Relaxed crystal structures

FeNiP6 (C2/m), relaxed in r2SCAN:
{"group": "C2/m", "cell": {"a": 10.913, "b": 7.736, "c": 7.725, "beta": 134.89}, "sites": [["Fe", "4e", 0.25, 0.25, 0], ["Ni", "4f", 0.25, 0.25, 0.5], ["P", "4i", 0.1471, 0, 0.5032], ["P", "4i", 0.1559, 0, 0.8025], ["P", "8j", 0.0056, 0.3549, 0.6568], ["P", "8j", 0.1449, 0.1512, 0.1397]]}

FeNiAs6 (C2/m), relaxed in r2SCAN:
{"group": "C2/m", "cell": {"a": 11.636, "b": 8.245, "c": 8.238, "beta": 134.9}, "sites": [["Fe", "4e", 0.25, 0.25, 0], ["Ni", "4f", 0.25, 0.25, 0.5], ["As", "4i", 0.152, 0, 0.5029], ["As", "4i", 0.1641, 0, 0.8158], ["As", "8j", 0.0043, 0.3495, 0.6617], ["As", "8j", 0.1502, 0.1573, 0.1463]]}

CaFe3NiP12 (R-3), relaxed in r2SCAN:
{"group": "R-3", "cell": {"a": 10.988, "c": 6.751}, "sites": [["Ca", "3a", 0, 0, 0], ["Ni", "3b", 0, 0, 0.5], ["Fe", "9d", 0.5, 0, 0.5], ["P", "18f", 0.1704, 0.9823, 0.3294], ["P", "18f", 0.0671, 0.7838, 0.133]]}

BaFe3NiP12 (R-3), relaxed in r2SCAN:
{"group": "R-3", "cell": {"a": 11.134, "c": 6.809}, "sites": [["Ba", "3a", 0, 0, 0], ["Ni", "3b", 0, 0, 0.5], ["Fe", "9d", 0.5, 0, 0.5], ["P", "18f", 0.1725, 0.9823, 0.3323], ["P", "18f", 0.0675, 0.7815, 0.1343]]}

Fe3NiP10S2 (P-1), relaxed in PBEsol:
{"group": "P-1", "cell": {"a": 6.649, "b": 6.636, "c": 6.646, "alpha": 70.65, "beta": 70.66, "gamma": 109.85}, "sites": [["Fe", "1d", 0.5, 0, 0], ["Fe", "1c", 0, 0.5, 0], ["Ni", "1h", 0.5, 0.5, 0.5], ["Fe", "1b", 0, 0, 0.5], ["P", "2i", 0.8429, 0.6549, 0.5138], ["S", "2i", 0.841, 0.3535, 0.8061], ["P", "2i", 0.6475, 0.9933, 0.6532], ["P", "2i", 0.3501, 0.7058, 0.6535], ["P", "2i", 0.7046, 0.8533, 0.1415], ["P", "2i", 0.0068, 0.1527, 0.1483]]}

Fe3NiP10Se2 (P-1), relaxed in PBEsol:
{"group": "P-1", "cell": {"a": 6.701, "b": 6.717, "c": 6.746, "alpha": 70.4, "beta": 70.03, "gamma": 108.71}, "sites": [["Fe", "1d", 0.5, 0, 0], ["Fe", "1c", 0, 0.5, 0], ["Ni", "1h", 0.5, 0.5, 0.5], ["Fe", "1b", 0, 0, 0.5], ["P", "2i", 0.8379, 0.6665, 0.5068], ["Se", "2i", 0.842, 0.3555, 0.8029], ["P", "2i", 0.6459, 0.9919, 0.6538], ["P", "2i", 0.3516, 0.7078, 0.6542], ["P", "2i", 0.7054, 0.855, 0.1416], ["P", "2i", 0.0059, 0.1526, 0.1488]]}

SrFe3NiP12 (R-3), relaxed in r2SCAN:
{"group": "R-3", "cell": {"a": 11.051, "c": 6.776}, "sites": [["Sr", "3a", 0, 0, 0], ["Ni", "3b", 0, 0, 0.5], ["Fe", "9d", 0.5, 0, 0.5], ["P", "18f", 0.1714, 0.9823, 0.3308], ["P", "18f", 0.0673, 0.7827, 0.1336]]}
